Relaxed structures: CoSi2 on Si(110), with segregated S

The contact is strained to fit the semiconductor's face, in one or more orientations, and the learned potential PET-MAD chose the terminations. DFT then relaxed each cell, with the semiconductor's middle held.

A periodic cell with two interfaces (Co16S2Si82), relaxed in r2SCAN:
100
Lattice="3.8464 5.4397 0 -3.8464 5.4397 0 -1.9521 -2.7783 40.0137" pbc="T T T"
Si -1.923 2.72 0
Si 1.923 2.72 0
Si 0 4.08 0
Si 0 9.519 0
Si 0 0 1.923
Si 0 5.44 1.923
Si -1.923 6.8 1.923
Si 1.923 6.8 1.923
Si -1.923 2.72 3.846
Si 1.923 2.72 3.846
Si 0 4.08 3.846
Si 0 9.519 3.846
Si -3.847 5.429 5.774
Si -0.004 5.429 5.774
Si -1.925 6.796 5.763
Si 1.921 6.788 5.763
Si -1.928 2.685 7.689
Si 1.919 2.733 7.67
Si -0.026 4.073 7.7
Si 0.017 9.513 7.701
Si -3.851 5.403 9.647
Si -0.009 5.401 9.647
Si 1.915 6.741 9.59
Si -1.929 6.776 9.553
S 1.918 2.769 11.267
Si -1.933 2.596 11.533
Si -3.787 4.13 11.643
Si -0.082 4.128 11.643
Si -1.938 1.294 13.54
Co -3.86 5.308 13.561
Co -0.022 5.305 13.555
Si -1.94 6.617 13.628
Si -1.941 4.143 13.746
Si 1.905 4.236 13.757
Co -1.938 8.114 15.321
Si -0.037 1.335 15.373
Co -1.942 2.673 15.407
Si 0.001 6.77 15.364
Si -3.858 3.989 15.472
Si -0.023 3.987 15.469
Si 1.904 4.067 17.237
Co -0.018 5.41 17.244
Si -1.939 6.723 17.23
Co -0.018 -0.029 17.255
Si -1.942 1.255 17.273
Si -1.941 4.094 17.257
Si -0.022 1.384 19.096
Co -1.944 2.682 19.092
Si -3.868 3.988 19.087
Si -0.016 4.006 19.095
Si -0.021 6.794 19.084
Co -1.941 8.114 19.073
Co -0.022 -0.04 20.922
Si -1.945 1.265 20.924
Si -1.945 4.1 20.921
Si 1.902 4.07 20.933
Co -0.019 5.392 20.941
Si -1.94 6.724 20.916
Si -3.867 3.968 22.739
Si -0.019 1.365 22.76
Co -1.943 2.682 22.761
Si -0.017 3.996 22.781
Si -0.021 6.777 22.78
Co -1.942 8.121 22.772
Si -1.938 1.256 24.543
Si -1.949 6.693 24.546
Si -1.962 4.04 24.645
Co -3.868 5.379 24.61
Si 1.921 4.035 24.655
Co -0.017 5.379 24.696
Si -0.022 1.407 26.274
Si -0.021 6.936 26.262
Si -0.021 3.882 26.392
Co -1.94 2.569 26.456
Si -3.865 3.993 26.472
Co -1.95 8.005 26.462
Si -1.872 1.375 28.367
Si -2.015 6.811 28.368
Si -3.867 5.281 28.482
S -0.017 5.444 28.741
Si -1.944 2.639 30.366
Si -3.869 3.978 30.422
Si -1.947 8.077 30.367
Si -0.021 4.01 30.458
Si -1.926 1.304 32.311
Si -3.87 5.356 32.326
Si -0.023 5.401 32.344
Si -1.967 6.742 32.312
Si -1.947 2.655 34.24
Si -3.872 4.014 34.25
Si -1.95 8.094 34.24
Si -0.025 4.021 34.25
Si -1.952 1.302 36.167
Si -3.875 5.381 36.167
Si -0.029 5.381 36.167
Si -1.952 6.741 36.167
Si -1.952 2.661 38.091
Si 1.894 2.661 38.091
Si -3.875 4.021 38.091
Si -0.029 4.021 38.091

A periodic cell with two interfaces (Co24S2Si124), relaxed in r2SCAN:
150
Lattice="3.8464 5.4397 0 -7.6929 5.4397 0 -3.6011 0.7544 40.0038" pbc="T T T"
Si -1.923 2.72 0
Si 1.923 2.72 0
Si -3.846 4.08 0
Si 0 4.08 0
Si -1.923 8.159 0
Si -3.846 9.519 0
Si -1.923 1.36 1.923
Si -7.693 5.44 1.923
Si -3.846 5.44 1.923
Si 0 5.44 1.923
Si -5.77 6.8 1.923
Si -1.923 6.8 1.923
Si -1.923 2.72 3.846
Si -3.846 4.08 3.846
Si 0 4.08 3.846
Si -5.77 8.159 3.846
Si -1.923 8.159 3.846
Si -3.846 9.519 3.846
Si -3.842 5.462 5.746
Si -1.925 1.347 5.751
Si -7.696 5.429 5.777
Si -0.004 5.432 5.767
Si -5.777 6.801 5.772
Si -1.913 6.814 5.778
Si -3.824 4.095 7.645
Si -1.928 2.707 7.655
Si -0.011 4.063 7.68
Si -5.777 8.144 7.704
Si -1.914 8.195 7.696
Si -3.859 9.515 7.708
Si -1.948 1.313 9.538
Si -3.789 5.541 9.493
Si -7.723 5.411 9.644
Si -0.03 5.42 9.591
Si -5.784 6.767 9.626
Si -1.861 6.878 9.643
S -3.769 4.223 11.255
Si -2.003 2.532 11.524
Si -0.125 4.023 11.468
Si -5.906 8.08 11.552
Si -1.825 8.264 11.572
Si -3.816 9.557 11.623
Co -3.694 5.093 13.393
Co -2.394 1.607 13.504
Si -8.25 5.661 13.482
Si -5.576 6.514 13.49
Co -4.937 8.799 13.483
Si -4.362 2.79 13.632
Si 0.822 4.789 13.551
Si -3.128 7.322 13.612
Si -1.838 3.806 13.717
Si -4.994 4.67 15.316
Co -6.901 6.06 15.272
Si -6.262 8.338 15.333
Si -1.107 1.983 15.397
Co -0.478 4.258 15.372
Si -2.451 5.599 15.36
Si 0.122 6.5 15.367
Co -1.819 7.832 15.393
Si -3.699 9.233 15.37
Co -2.419 1.509 17.209
Si -4.333 2.866 17.222
Si -1.817 3.78 17.206
Si 0.81 4.691 17.246
Co -3.728 5.135 17.182
Si -8.197 5.603 17.183
Si -5.629 6.499 17.181
Si -3.118 7.411 17.24
Co -5.001 8.772 17.197
Si -5.029 4.697 19.042
Co -6.92 6.056 19.046
Si -3.691 9.215 19.048
Si -1.126 1.96 19.064
Co -0.524 4.229 19.059
Si -2.419 5.587 19.052
Si 0.104 6.506 19.058
Co -1.79 7.861 19.073
Si -6.298 8.327 19.06
Co -2.44 1.511 20.919
Si -4.334 2.868 20.923
Si -1.823 3.791 20.917
Si 0.782 4.678 20.906
Co -3.724 5.145 20.891
Si -8.235 5.607 20.901
Si -5.62 6.498 20.907
Si -3.095 7.42 20.913
Co -4.99 8.778 20.905
Si -5.026 4.699 22.745
Si -2.402 5.591 22.729
Si -6.324 8.314 22.721
Si -1.166 1.959 22.786
Co -0.514 4.233 22.772
Co -6.943 6.055 22.759
Si 0.114 6.505 22.787
Co -1.788 7.87 22.787
Si -3.702 9.223 22.763
Si -1.817 3.769 24.604
Si 0.742 4.661 24.644
Co -3.699 5.17 24.583
Si -8.254 5.579 24.577
Si -5.643 6.498 24.609
Si -3.065 7.403 24.612
Co -5.04 8.742 24.605
Co -2.462 1.5 24.704
Si -4.371 2.889 24.659
Si -5.001 4.77 26.348
Si -3.681 9.193 26.26
Si -2.393 5.679 26.364
Si -6.34 8.211 26.429
Co -0.585 4.201 26.499
Co -6.971 5.951 26.478
Si 0.058 6.486 26.488
Si -8.809 7.337 26.498
Co -1.824 7.907 26.585
Si -1.704 3.441 28.363
Si -3.696 4.733 28.416
Si 0.384 4.919 28.433
Si -7.365 5.024 28.461
Si -5.398 8.972 28.519
S -5.599 3.332 28.732
Si -1.646 2.146 30.346
Si -3.663 6.118 30.349
Si 0.262 6.228 30.365
Si -5.494 7.577 30.402
Si -7.421 6.241 30.452
Si -1.733 7.456 30.498
Si -1.664 3.48 32.287
Si -3.61 4.802 32.3
Si -7.442 4.851 32.341
Si -5.513 8.933 32.316
Si -7.44 10.293 32.292
Si -5.547 3.461 32.35
Si -3.611 6.18 34.223
Si 0.253 6.193 34.229
Si -9.367 7.567 34.222
Si -5.52 7.564 34.232
Si -7.445 6.207 34.25
Si -1.681 7.533 34.253
Si -5.524 3.474 36.157
Si -1.678 3.474 36.157
Si -7.448 4.834 36.157
Si -3.601 4.834 36.157
Si -5.524 8.914 36.157
Si -7.448 10.274 36.157
Si -7.448 6.194 38.081
Si -3.601 6.194 38.081
Si 0.245 6.194 38.081
Si -9.371 7.554 38.081
Si -5.524 7.554 38.081
Si -1.678 7.554 38.081

A periodic cell with two interfaces (Co30S4Si173), relaxed in r2SCAN:
207
Lattice="0 5.4397 0 -15.3857 0 0 6.4086 -0.1633 41.0093" pbc="T T T"
Si -13.462 2.72 0
Si -9.616 2.72 0
Si -5.77 2.72 0
Si -1.923 2.72 0
Si -11.539 4.08 0
Si -7.693 4.08 0
Si -3.846 4.08 0
Si 0 4.08 0
Si -11.539 0 1.923
Si -7.693 0 1.923
Si -3.846 0 1.923
Si 0 0 1.923
Si -13.462 1.36 1.923
Si -9.616 1.36 1.923
Si -5.77 1.36 1.923
Si -1.923 1.36 1.923
Si -13.462 2.72 3.846
Si -9.616 2.72 3.846
Si -5.77 2.72 3.846
Si -1.923 2.72 3.846
Si -11.539 4.08 3.846
Si -7.693 4.08 3.846
Si -3.846 4.08 3.846
Si 0 4.08 3.846
Si -9.616 1.341 5.717
Si -11.56 0.004 5.773
Si -7.673 0.003 5.774
Si -3.84 -0.007 5.781
Si -0.012 -0.007 5.779
Si -13.477 1.361 5.775
Si -5.758 1.364 5.778
Si -1.926 1.365 5.79
Si -9.616 2.774 7.553
Si -13.481 2.707 7.71
Si -5.755 2.708 7.716
Si -1.927 2.703 7.742
Si -11.569 4.087 7.705
Si -7.666 4.091 7.709
Si -3.845 4.07 7.709
Si -0.007 4.066 7.705
Si -9.618 1.352 9.366
Si -11.558 0.054 9.62
Si -7.673 0.058 9.626
Si -1.926 1.286 9.648
Si -0.014 5.399 9.64
Si -13.503 1.363 9.653
Si -5.732 1.376 9.669
Si -3.841 5.397 9.651
Si -9.619 2.929 11.032
Si -0.118 4.019 11.541
Si -11.536 4.122 11.544
Si -13.475 2.755 11.555
Si -5.76 2.756 11.598
Si -3.725 4.009 11.55
Si -7.696 4.125 11.551
Si -1.912 2.503 11.65
S -9.633 1.328 12.548
Si -0.536 4.811 13.749
Si -5.726 1.876 13.815
Si 1.917 1.97 13.809
Si -3.379 4.816 13.752
Si -3.185 1.868 13.899
Si -0.66 1.865 13.852
Si -11.027 4.525 13.869
Si -8.195 4.505 13.862
S 1.815 4.734 13.995
Si -11.027 2.087 14.126
Si -8.234 2.102 14.133
Si -5.763 4.646 14.091
Co -1.921 0.468 15.13
Co 0.599 3.272 15.118
Co -12.236 0.556 15.155
Co -7.078 0.595 15.195
Co -4.429 3.236 15.16
Co -9.642 3.405 15.275
Si -0.665 1.907 16.532
Si -10.917 1.919 16.623
Si -8.36 1.938 16.639
Si -5.758 1.942 16.596
Si -3.19 1.877 16.556
Si 1.884 1.949 16.584
Si -5.763 4.626 16.584
Si -3.201 4.615 16.57
Si -0.668 4.614 16.575
Si 1.888 4.627 16.63
Si -10.933 4.707 16.65
Si -8.338 4.71 16.649
Co -9.641 0.609 17.942
Co -4.484 0.552 17.887
Co 0.613 0.562 17.873
Co -12.211 3.288 17.902
Co -7.05 3.296 17.907
Co -1.929 3.25 17.886
Si -5.768 1.917 19.245
Si -3.216 1.909 19.238
Si -0.649 1.913 19.24
Si 1.895 1.914 19.247
Si -3.199 4.629 19.231
Si -0.657 4.63 19.237
Si -8.331 1.947 19.281
Si -10.929 1.953 19.284
Si -5.767 4.649 19.252
Si -10.919 4.653 19.267
Si -8.353 4.655 19.261
Si 1.898 4.658 19.263
Co -7.052 0.561 20.593
Co -1.923 0.557 20.587
Co 3.177 0.573 20.607
Co -9.633 3.297 20.61
Co -4.487 3.284 20.58
Co 0.625 3.277 20.591
Si -10.916 1.933 21.94
Si -8.347 1.92 21.933
Si -5.771 1.923 21.918
Si -3.212 1.917 21.919
Si -0.647 1.913 21.937
Si -5.777 4.636 21.932
Si -3.211 4.642 21.916
Si -0.645 4.644 21.944
Si 1.897 4.64 21.948
Si -10.913 4.661 21.942
Si -8.34 4.656 21.939
Si 1.909 1.936 21.96
Co -9.631 0.584 23.303
Co -4.492 0.571 23.282
Co 0.632 0.559 23.313
Co -7.058 3.264 23.268
Co -1.938 3.277 23.284
Co 3.2 3.299 23.308
Si -3.229 4.631 24.525
Si -8.331 1.927 24.606
Si -5.786 1.916 24.595
Si -3.225 1.94 24.582
Si -0.664 1.914 24.598
Si 1.921 1.923 24.609
Si -10.903 1.955 24.607
Si -8.322 4.64 24.567
Si -5.794 4.637 24.565
Si -0.655 4.63 24.611
Si 1.917 4.646 24.633
Si -10.901 4.658 24.552
Co -7.056 0.483 26.011
Co -2.001 0.556 26.015
Co -9.597 3.3 26.008
Co -4.522 3.281 25.995
Co 0.637 3.268 25.999
Co 3.239 0.606 26.067
Si -8.293 1.915 27.247
Si -0.674 1.926 27.2
S -10.779 4.766 27.19
S -3.342 4.752 27.175
Si 1.784 1.823 27.291
Si -10.784 1.886 27.319
Si -5.806 1.902 27.253
Si -3.286 1.919 27.297
Si 1.833 4.717 27.334
Si -0.547 4.774 27.33
Si -8.483 4.846 27.372
Si -5.622 4.836 27.367
Si -7.045 2.45 29.458
Si 0.709 2.383 29.501
Si -3.2 2.674 29.518
Si 4.503 2.683 29.526
Si -5.233 3.95 29.549
Si -1.155 3.882 29.466
Si 2.489 3.93 29.504
Si -8.855 3.957 29.554
Si -7.042 1.183 31.427
Si -3.188 1.195 31.353
Si 4.502 1.216 31.369
Si -8.958 5.306 31.443
Si -5.126 5.302 31.436
Si -1.252 5.273 31.377
Si 2.575 5.299 31.407
Si 0.656 1.165 31.462
Si -3.193 2.541 33.302
Si -7.044 2.586 33.314
Si 0.648 2.585 33.326
Si 4.495 2.551 33.315
Si -8.979 3.92 33.337
Si -5.106 3.915 33.33
Si -1.288 3.92 33.308
Si 2.587 3.92 33.316
Si -7.047 1.202 35.23
Si -3.2 1.198 35.237
Si 0.643 1.202 35.237
Si 4.49 1.197 35.241
Si -8.972 5.283 35.249
Si -5.122 5.28 35.245
Si -1.281 5.278 35.235
Si 2.568 5.28 35.239
Si -7.054 2.557 37.163
Si -3.208 2.557 37.163
Si 0.639 2.557 37.163
Si 4.485 2.557 37.163
Si -8.977 3.917 37.163
Si -5.131 3.917 37.163
Si -1.284 3.917 37.163
Si 2.562 3.917 37.163
Si -7.054 1.197 39.086
Si -3.208 1.197 39.086
Si 0.639 1.197 39.086
Si 4.485 1.197 39.086
Si -8.977 5.276 39.086
Si -5.131 5.276 39.086
Si -1.284 5.276 39.086
Si 2.562 5.276 39.086
